Relaxed structures: Pnma GeSe(100) on P21/c Ba2Bi2O5(100)

5 cells of GeSe(100) on 2 of Ba2Bi2O5(100), with [011] along [001]; the film is strained by +3.8% and +1.9% in the plane and −1.6% along its normal. The learned potential PET-MAD placed the film on the substrate, for up to three pairs of terminations. DFT then relaxed up to 6 Å on each side of the interface, with the rest of the substrate held and the rest of the film rigid, and the same atoms of each slab alone.

The interface (24 Ba, 24 Bi, 50 Ge, 60 O and 50 Se atoms), relaxed in r2SCAN+rVV10:
208
Lattice="6.07 0 0 0 15.0854 0 0 0 61.44" pbc="T T F"
O 1.808 7.07 6.954
O 1.808 14.613 6.954
Bi 3.832 6.726 7.357
Bi 3.832 14.269 7.357
Bi 0.989 4.938 7.511
Bi 0.989 12.48 7.511
O 2.834 5.28 8.628
O 2.834 12.822 8.628
O 3.894 0.671 8.773
O 0.872 3.204 8.79
O 3.894 8.213 8.773
O 0.872 10.746 8.79
O 5.75 5.82 8.873
O 5.75 13.362 8.873
Ba 1.098 0.698 9.146
Ba 1.098 8.241 9.146
Ba 4.253 3.173 9.281
Ba 4.253 10.716 9.281
Ba 1.202 4.371 11.134
Ba 4.247 6.971 11.096
Ba 1.202 11.913 11.134
Ba 4.247 14.514 11.096
O 5.733 1.787 11.511
O 2.715 2.033 11.549
O 1.421 6.911 11.502
O 5.733 9.329 11.511
O 2.715 9.575 11.549
O 1.421 14.454 11.502
O 4.399 4.449 11.557
O 4.399 11.992 11.557
Bi 1.514 0.923 12.865
Bi 4.549 2.849 12.865
Bi 1.514 8.466 12.865
Bi 4.549 10.391 12.865
O 3.368 0 13.782
O 0.333 3.771 13.782
O 3.368 7.543 13.782
O 0.333 11.314 13.782
Bi 2.187 4.694 14.698
Bi 5.221 6.62 14.698
Bi 2.187 12.237 14.698
Bi 5.221 14.163 14.698
O 5.338 0.665 16.021
O 2.303 3.107 16.021
O 4.019 5.541 16.04
O 0.984 5.773 16.04
O 5.338 8.207 16.021
O 2.303 10.649 16.021
O 4.019 13.084 16.04
O 0.984 13.316 16.04
Ba 2.496 0.582 16.426
Ba 5.531 3.19 16.426
Ba 2.496 8.124 16.426
Ba 5.531 10.732 16.426
Ba 2.555 4.353 18.351
Ba 5.59 6.961 18.351
Ba 2.555 11.896 18.351
Ba 5.59 14.504 18.351
O 1.033 1.77 18.738
O 4.068 2.001 18.738
O 1.033 9.313 18.738
O 4.068 9.544 18.738
O 5.784 4.436 18.756
O 2.748 6.878 18.756
O 5.784 11.979 18.756
O 2.748 14.421 18.756
Bi 2.865 0.923 20.079
Bi 5.9 2.849 20.079
Bi 2.865 8.466 20.079
Bi 5.9 10.391 20.079
O 4.719 0 20.996
O 1.684 3.771 20.996
O 4.719 7.543 20.996
O 1.684 11.314 20.996
Bi 3.538 4.694 21.913
Bi 0.503 6.62 21.913
Bi 3.538 12.237 21.913
Bi 0.503 14.163 21.913
O 2.339 5.803 23.218
O 3.696 10.621 23.195
O 5.35 13.076 23.191
O 0.633 0.631 23.27
O 3.633 3.133 23.264
O 5.367 5.573 23.268
O 0.637 8.187 23.267
O 2.313 13.255 23.283
Ba 3.812 0.575 23.589
Ba 3.878 8.119 23.64
Ba 0.796 10.736 23.595
Ba 0.798 3.18 23.687
Ba 3.87 11.986 25.538
Ba 3.903 4.411 25.59
Ba 0.89 7.028 25.613
Ba 0.792 14.463 25.627
O 0.388 11.933 25.833
O 4.151 14.502 25.836
O 2.205 1.694 26.05
O 5.359 2.026 26.037
O 1.041 4.508 25.953
O 3.654 6.923 26.061
O 2.332 9.564 26.115
O 5.375 9.266 26.151
Bi 3.914 1.014 27.212
Bi 3.827 8.533 27.346
Bi 1.033 3.008 27.4
Bi 0.93 10.692 27.378
O 2.403 12.337 27.698
O 3.218 3.38 27.9
Ge 2.816 13.073 29.329
Ge 3.988 4.068 29.469
Se 0.318 13.637 30.021
Ge 0.583 1.076 30.126
Ge 1.792 7.192 30.055
Ge 5.304 10.266 30.225
Se 1.589 4.684 30.271
Se 5.378 7.692 30.284
Se 2.793 10.576 30.309
Se 4.21 1.635 30.447
Se 1.126 1.579 32.511
Se 4.727 4.66 32.515
Se 2.291 7.621 32.47
Se 3.538 13.73 32.491
Se 5.851 10.7 32.58
Ge 5.975 13.34 32.61
Ge 1.095 4.189 32.799
Ge 2.307 10.207 32.794
Ge 3.647 1.09 32.945
Ge 4.83 7.088 32.865
Ge 5.772 0.475 35.437
Ge 3.344 3.492 35.437
Ge 0.916 6.509 35.437
Ge 4.558 9.526 35.437
Ge 2.13 12.543 35.437
Se 2.216 0.017 35.742
Se 5.857 3.034 35.742
Se 3.429 6.051 35.742
Se 1.002 9.068 35.742
Se 4.644 12.085 35.742
Se 5.251 0.009 37.9
Se 2.823 3.026 37.9
Se 0.395 6.043 37.9
Se 4.037 9.06 37.9
Se 1.609 12.077 37.9
Ge 2.742 0.467 38.205
Ge 0.314 3.484 38.205
Ge 3.956 6.501 38.205
Ge 1.528 9.518 38.205
Ge 5.17 12.535 38.205
Ge 0.626 1.196 40.797
Ge 4.268 4.213 40.797
Ge 1.84 7.231 40.797
Ge 5.482 10.248 40.797
Ge 3.054 13.265 40.797
Se 4.181 1.658 41.106
Se 1.753 4.676 41.106
Se 5.395 7.692 41.106
Se 2.967 10.71 41.106
Se 0.539 13.727 41.106
Se 1.143 1.663 43.26
Se 4.785 4.681 43.26
Se 2.357 7.698 43.26
Se 5.999 10.715 43.26
Se 3.571 13.732 43.26
Ge 3.657 1.205 43.569
Ge 1.229 4.223 43.569
Ge 4.871 7.24 43.569
Ge 2.443 10.257 43.569
Ge 0.015 13.274 43.569
Ge 5.772 0.475 46.165
Ge 3.344 3.492 46.165
Ge 0.916 6.509 46.165
Ge 4.558 9.526 46.165
Ge 2.13 12.543 46.165
Se 2.216 0.017 46.469
Se 5.857 3.034 46.469
Se 3.429 6.051 46.469
Se 1.002 9.068 46.469
Se 4.644 12.085 46.469
Se 5.251 0.009 48.627
Se 2.823 3.026 48.627
Se 0.395 6.043 48.627
Se 4.037 9.06 48.627
Se 1.609 12.077 48.627
Ge 2.742 0.467 48.933
Ge 0.314 3.484 48.933
Ge 3.956 6.501 48.933
Ge 1.528 9.518 48.933
Ge 5.17 12.535 48.933
Ge 0.621 1.241 51.653
Ge 4.263 4.258 51.653
Ge 1.835 7.275 51.653
Ge 5.477 10.293 51.653
Ge 3.049 13.31 51.653
Se 4.168 1.687 51.906
Se 1.74 4.704 51.906
Se 5.382 7.721 51.906
Se 2.954 10.738 51.906
Se 0.526 13.755 51.906
Se 1.144 1.698 54.095
Se 4.786 4.715 54.095
Se 2.358 7.732 54.095
Se 6 10.749 54.095
Se 3.572 13.766 54.095
Ge 3.673 1.254 54.343
Ge 1.245 4.271 54.343
Ge 4.887 7.288 54.343
Ge 2.459 10.305 54.343
Ge 0.031 13.322 54.343

The strained slab of Pnma GeSe(100) alone (50 Ge and 50 Se atoms), relaxed in r2SCAN+rVV10:
100
Lattice="6.07 0 0 0 15.0854 0 0 0 38.4" pbc="T T F"
Ge 0.651 1.278 7.076
Ge 4.295 4.295 7.076
Ge 1.867 7.314 7.074
Ge 5.509 10.33 7.073
Ge 3.081 13.348 7.075
Se 4.191 1.72 7.301
Se 1.765 4.739 7.301
Se 5.407 7.755 7.3
Se 2.979 10.773 7.3
Se 0.55 13.789 7.301
Se 1.146 1.708 9.515
Se 4.79 4.726 9.515
Se 2.362 7.745 9.514
Se 6.003 10.762 9.512
Se 3.574 13.778 9.515
Ge 3.677 1.272 9.76
Ge 1.25 4.287 9.759
Ge 4.892 7.305 9.758
Ge 2.463 10.323 9.758
Ge 0.035 13.341 9.76
Ge 5.8 0.482 12.452
Ge 3.372 3.499 12.452
Ge 0.944 6.516 12.452
Ge 4.586 9.533 12.452
Ge 2.158 12.55 12.452
Se 2.243 0.024 12.757
Se 5.885 3.041 12.757
Se 3.457 6.058 12.757
Se 1.029 9.075 12.757
Se 4.671 12.092 12.757
Se 5.279 0.016 14.915
Se 2.851 3.033 14.915
Se 0.423 6.05 14.915
Se 4.065 9.067 14.915
Se 1.637 12.084 14.915
Ge 2.769 0.474 15.22
Ge 0.341 3.491 15.22
Ge 3.983 6.508 15.22
Ge 1.555 9.526 15.22
Ge 5.197 12.543 15.22
Ge 0.653 1.204 17.812
Ge 4.295 4.221 17.812
Ge 1.867 7.238 17.812
Ge 5.509 10.255 17.812
Ge 3.081 13.272 17.812
Se 4.209 1.666 18.121
Se 1.781 4.683 18.121
Se 5.423 7.7 18.121
Se 2.995 10.717 18.121
Se 0.567 13.734 18.121
Se 1.171 1.671 20.275
Se 4.813 4.688 20.275
Se 2.385 7.705 20.275
Se 6.027 10.722 20.275
Se 3.599 13.739 20.275
Ge 3.684 1.213 20.584
Ge 1.256 4.23 20.584
Ge 4.898 7.247 20.584
Ge 2.47 10.264 20.584
Ge 0.042 13.281 20.584
Ge 5.8 0.482 23.18
Ge 3.372 3.499 23.18
Ge 0.944 6.516 23.18
Ge 4.586 9.533 23.18
Ge 2.158 12.55 23.18
Se 2.243 0.024 23.485
Se 5.885 3.041 23.485
Se 3.457 6.058 23.485
Se 1.029 9.075 23.485
Se 4.671 12.092 23.485
Se 5.279 0.016 25.642
Se 2.851 3.033 25.642
Se 0.423 6.05 25.642
Se 4.065 9.067 25.642
Se 1.637 12.084 25.642
Ge 2.769 0.474 25.948
Ge 0.341 3.491 25.948
Ge 3.983 6.508 25.948
Ge 1.555 9.526 25.948
Ge 5.197 12.543 25.948
Ge 0.649 1.249 28.668
Ge 4.291 4.266 28.668
Ge 1.863 7.283 28.668
Ge 5.505 10.3 28.668
Ge 3.077 13.317 28.668
Se 4.195 1.694 28.921
Se 1.767 4.712 28.921
Se 5.409 7.729 28.921
Se 2.981 10.746 28.921
Se 0.553 13.763 28.921
Se 1.171 1.705 31.11
Se 4.813 4.722 31.11
Se 2.385 7.739 31.11
Se 6.027 10.757 31.11
Se 3.599 13.774 31.11
Ge 3.701 1.261 31.358
Ge 1.273 4.278 31.358
Ge 4.915 7.295 31.358
Ge 2.487 10.312 31.358
Ge 0.059 13.329 31.358
